Relaxed structures: I-42d CuGaSe2(110) on Pnma LaScO3(100)

2 cells of CuGaSe2(110) on 2 of LaScO3(100), with [1-10] along [010]; the film is strained by +2.8% and +2.2% in the plane and −1.7% along its normal. The learned potential PET-MAD placed the film on the substrate, for up to three pairs of terminations. DFT then relaxed up to 6 Å on each side of the interface, with the rest of the substrate held and the rest of the film rigid, and the same atoms of each slab alone.

The interface (24 Cu, 24 Ga, 28 La, 84 O, 28 Sc and 48 Se atoms), relaxed in r2SCAN+rVV10:
236
Lattice="0 8.0829 0 -11.3448 0 0 0 0 56" pbc="T T F"
O -7.626 0.116 6.758
O -1.954 0.116 6.758
O -7.626 3.926 6.755
O -1.954 3.926 6.755
O -10.838 2.023 7.388
O -5.166 2.023 7.388
La -8.394 6.065 7.474
La -2.721 6.065 7.474
Sc -5.84 0.099 7.695
Sc -0.168 0.099 7.695
Sc -5.842 3.946 7.694
Sc -0.17 3.946 7.694
La -8.54 2.026 7.786
La -2.867 2.026 7.786
O -6.074 6.064 7.774
O -0.401 6.064 7.774
O -9.709 4.442 8.791
O -4.037 4.442 8.791
O -9.71 7.681 8.792
O -4.037 7.681 8.792
O -6.786 0.4 9.409
O -1.114 0.4 9.409
O -6.789 3.637 9.408
O -1.117 3.637 9.408
La -11.245 6.063 10.235
La -5.573 6.063 10.235
O -9.069 2.022 10.308
O -3.396 2.022 10.308
Sc -8.537 0.011 10.497
Sc -2.865 0.011 10.497
Sc -8.537 4.032 10.498
Sc -2.865 4.032 10.498
O -7.968 6.063 10.629
O -2.295 6.063 10.629
La -5.725 2.022 10.809
La -0.053 2.022 10.809
O -10.188 4.469 11.695
O -4.516 4.469 11.695
O -10.188 7.655 11.695
O -4.516 7.655 11.695
O -7.352 0.427 12.227
O -1.679 0.427 12.227
O -7.352 3.614 12.227
O -1.679 3.614 12.227
O -10.781 2.021 13.22
O -5.108 2.021 13.22
La -8.571 6.062 13.154
La -2.898 6.062 13.154
Sc -5.672 0 13.408
Sc 0 0 13.408
Sc -5.672 4.041 13.408
Sc 0 4.041 13.408
O -6.236 6.062 13.595
O -0.564 6.062 13.595
La -8.446 2.021 13.661
La -2.774 2.021 13.661
O -9.665 4.469 14.588
O -3.993 4.469 14.588
O -9.665 7.655 14.588
O -3.993 7.655 14.588
O -6.829 0.427 15.12
O -1.157 0.427 15.12
O -6.829 3.614 15.12
O -1.157 3.614 15.12
La -11.283 6.062 16.047
La -5.61 6.062 16.047
O -9.073 2.021 16.113
O -3.4 2.021 16.113
Sc -8.509 0 16.301
Sc -2.836 0 16.301
Sc -8.509 4.041 16.301
Sc -2.836 4.041 16.301
O -7.944 6.062 16.488
O -2.272 6.062 16.488
La -5.735 2.021 16.555
La -0.062 2.021 16.555
O -10.188 4.469 17.481
O -4.516 4.469 17.481
O -10.188 7.655 17.481
O -4.516 7.655 17.481
O -7.352 0.427 18.013
O -1.679 0.427 18.013
O -7.352 3.614 18.013
O -1.679 3.614 18.013
La -8.571 6.062 18.94
La -2.898 6.062 18.94
O -10.781 2.021 19.006
O -5.108 2.021 19.006
Sc -5.672 0 19.194
Sc 0 0 19.194
Sc -5.672 4.041 19.194
Sc 0 4.041 19.194
La -8.446 2.021 19.448
La -2.774 2.021 19.448
O -6.236 6.062 19.382
O -0.564 6.062 19.382
O -9.665 4.469 20.374
O -3.993 4.469 20.374
O -9.665 7.655 20.374
O -3.993 7.655 20.374
O -6.832 0.408 20.886
O -1.164 0.43 20.888
O -6.834 3.62 20.886
O -1.161 3.626 20.893
La -11.299 6.059 21.919
La -5.632 6.068 21.896
O -9.007 2.02 21.951
O -3.338 2.022 21.971
Sc -8.501 4.051 22.039
Sc -2.827 8.066 22.044
Sc -2.816 4.055 22.066
Sc -8.489 8.072 22.059
O -8.014 6.058 22.24
O -2.327 6.063 22.226
La -5.725 2.003 22.296
La -0.055 2.035 22.312
O -10.214 4.306 23.189
O -10.167 7.799 23.244
O -4.55 7.778 23.182
O -4.495 4.39 23.252
O -1.684 0.317 23.81
O -7.357 0.367 23.799
O -7.346 3.712 23.807
O -1.702 3.68 23.825
O -0.407 6.07 24.591
O -11.001 2.004 24.716
O -5.27 2.037 24.658
La -8.488 6.006 24.703
O -6.121 6.059 24.718
La -2.816 6.091 24.712
La -2.965 1.96 24.944
La -8.662 2.059 24.917
Sc -11.288 4.112 24.941
Sc -5.593 4.102 24.9
Sc -11.268 8.008 24.902
Sc -5.614 8.034 24.926
O -9.495 4.192 25.843
O -3.831 7.909 25.838
O -3.86 4.155 26.047
O -9.523 7.884 26.037
Se -7.172 1.815 27.531
Cu -8.515 3.878 27.569
Se -1.432 5.896 27.571
Cu -2.8 7.912 27.553
Se -1.618 2.017 27.659
Ga -3.023 4.147 27.715
Se -7.279 5.997 27.711
Ga -8.687 8.012 27.703
Cu -5.804 1.863 29.532
Se -10.055 3.95 29.479
Se -4.372 7.996 29.465
Ga -0.122 1.961 29.6
Se -4.511 3.927 29.582
Cu -0.115 5.91 29.583
Ga -5.795 6.01 29.616
Se -10.177 7.969 29.588
Se -7.267 1.913 31.45
Se -1.612 1.957 31.515
Ga -8.65 3.949 31.473
Cu -2.982 3.956 31.463
Se -7.287 6.004 31.532
Se -1.608 5.951 31.465
Cu -8.647 8.008 31.467
Ga -2.984 7.992 31.469
Ga -5.829 1.926 33.418
Cu -0.135 1.924 33.418
Se -10.108 3.936 33.438
Se -4.433 3.954 33.396
Cu -5.807 5.965 33.418
Ga -0.157 5.968 33.418
Se -10.105 7.996 33.396
Se -4.436 7.978 33.438
Se -1.599 1.915 35.34
Se -7.271 5.957 35.34
Se -7.269 1.933 35.383
Cu -8.643 3.947 35.358
Ga -2.993 3.947 35.362
Se -1.597 5.975 35.383
Ga -8.665 7.988 35.362
Cu -2.971 7.989 35.358
Cu -5.807 1.924 37.306
Ga -0.157 1.926 37.305
Se -4.436 3.936 37.326
Se -10.105 3.954 37.283
Ga -5.829 5.968 37.305
Cu -0.135 5.965 37.306
Se -10.108 7.978 37.326
Se -4.433 7.996 37.283
Se -7.271 1.915 39.228
Ga -8.665 3.947 39.25
Cu -2.971 3.947 39.245
Se -1.599 5.957 39.228
Cu -8.643 7.989 39.245
Ga -2.993 7.988 39.25
Se -1.597 1.933 39.27
Se -7.269 5.975 39.27
Ga -5.829 1.926 41.193
Cu -0.135 1.924 41.193
Se -10.108 3.936 41.213
Se -4.433 3.954 41.171
Cu -5.807 5.965 41.193
Ga -0.157 5.968 41.193
Se -10.105 7.996 41.171
Se -4.436 7.978 41.213
Se -1.599 1.915 43.115
Cu -8.643 3.947 43.133
Ga -2.993 3.947 43.137
Se -7.271 5.957 43.115
Ga -8.665 7.988 43.137
Cu -2.971 7.989 43.133
Se -7.269 1.933 43.158
Se -1.597 5.975 43.158
Se -10.095 3.953 45.048
Se -4.423 7.995 45.048
Cu -5.813 1.913 45.121
Ga -0.174 1.95 45.088
Se -4.461 3.949 45.094
Ga -5.846 5.992 45.088
Cu -0.141 5.954 45.121
Se -10.133 7.991 45.094
Se -7.334 1.849 47.017
Se -1.649 1.965 47.02
Ga -8.62 3.927 47.009
Se -1.662 5.89 47.017
Se -7.322 6.007 47.02
Ga -2.948 7.969 47.009
Cu -3.221 3.908 47.165
Cu -8.893 7.95 47.165
Cu -11.069 1.843 48.385
Ga -5.368 2.051 48.377
Cu -5.397 5.885 48.385
Ga -11.041 6.093 48.377
Se -10.044 3.964 48.946
Se -4.372 8.005 48.946
Se -4.382 3.956 49.252
Se -10.054 7.997 49.252

The strained slab of I-42d CuGaSe2(110) alone (24 Cu, 24 Ga and 48 Se atoms), relaxed in r2SCAN+rVV10:
96
Lattice="0 8.0829 0 -11.3448 0 0 0 0 35.84" pbc="T T F"
Se -7.247 1.922 6.965
Se -1.574 5.964 6.964
Se -1.577 1.924 7.242
Se -7.25 5.965 7.242
Ga -8.234 0.013 7.833
Cu -8.254 3.848 7.801
Ga -2.562 4.056 7.833
Cu -2.581 7.89 7.801
Cu -6.054 1.855 9.028
Cu -0.382 5.895 9.027
Ga -0.141 1.89 9.18
Se -4.526 3.848 9.19
Se -10.175 3.969 9.178
Ga -5.814 5.932 9.179
Se -10.199 7.889 9.19
Se -4.503 8.01 9.178
Se -7.316 1.911 11.102
Cu -2.998 3.916 11.074
Ga -8.692 3.956 11.119
Se -1.644 5.953 11.102
Cu -8.67 7.957 11.074
Ga -3.02 7.998 11.118
Se -1.605 1.924 11.151
Se -7.277 5.965 11.151
Se -4.45 3.939 13.04
Se -10.122 7.98 13.04
Ga -5.846 1.911 13.062
Cu -0.151 1.908 13.062
Se -10.125 3.921 13.082
Cu -5.824 5.95 13.062
Ga -0.173 5.952 13.062
Se -4.453 7.962 13.082
Se -7.286 1.918 15.027
Se -1.615 1.9 14.984
Cu -8.66 3.932 15.002
Ga -3.009 3.931 15.006
Se -7.288 5.941 14.984
Se -1.614 5.959 15.027
Ga -8.682 7.973 15.006
Cu -2.988 7.973 15.002
Cu -5.824 1.908 16.949
Ga -0.173 1.911 16.949
Se -10.122 3.939 16.927
Cu -0.151 5.95 16.949
Ga -5.846 5.952 16.949
Se -4.45 7.98 16.927
Se -4.453 3.921 16.969
Se -10.125 7.962 16.969
Se -7.288 1.9 18.872
Se -1.614 1.918 18.914
Ga -8.682 3.931 18.893
Cu -2.988 3.932 18.889
Se -1.615 5.941 18.872
Se -7.286 5.959 18.914
Cu -8.66 7.973 18.889
Ga -3.009 7.973 18.893
Ga -5.846 1.911 20.837
Cu -0.151 1.908 20.837
Se -4.45 3.939 20.815
Cu -5.824 5.95 20.837
Ga -0.173 5.952 20.837
Se -10.122 7.98 20.815
Se -10.125 3.921 20.857
Se -4.453 7.962 20.857
Se -7.286 1.918 22.802
Se -1.615 1.9 22.759
Cu -8.66 3.932 22.777
Ga -3.009 3.931 22.781
Se -7.288 5.941 22.759
Se -1.614 5.959 22.802
Ga -8.682 7.973 22.781
Cu -2.988 7.973 22.777
Ga -0.19 1.935 24.732
Se -10.112 3.938 24.691
Se -4.478 3.934 24.738
Ga -5.863 5.976 24.732
Se -10.15 7.975 24.738
Se -4.439 7.979 24.691
Cu -5.83 1.897 24.765
Cu -0.158 5.939 24.765
Se -7.351 1.833 26.66
Se -1.666 1.95 26.664
Ga -8.637 3.912 26.653
Se -1.678 5.874 26.66
Se -7.339 5.991 26.664
Ga -2.965 7.953 26.653
Cu -3.238 3.893 26.809
Cu -8.91 7.934 26.809
Cu -11.086 1.828 28.029
Ga -5.385 2.036 28.021
Cu -5.413 5.869 28.029
Ga -11.057 6.077 28.021
Se -10.061 3.948 28.59
Se -4.389 7.989 28.59
Se -4.399 3.94 28.895
Se -10.071 7.982 28.895
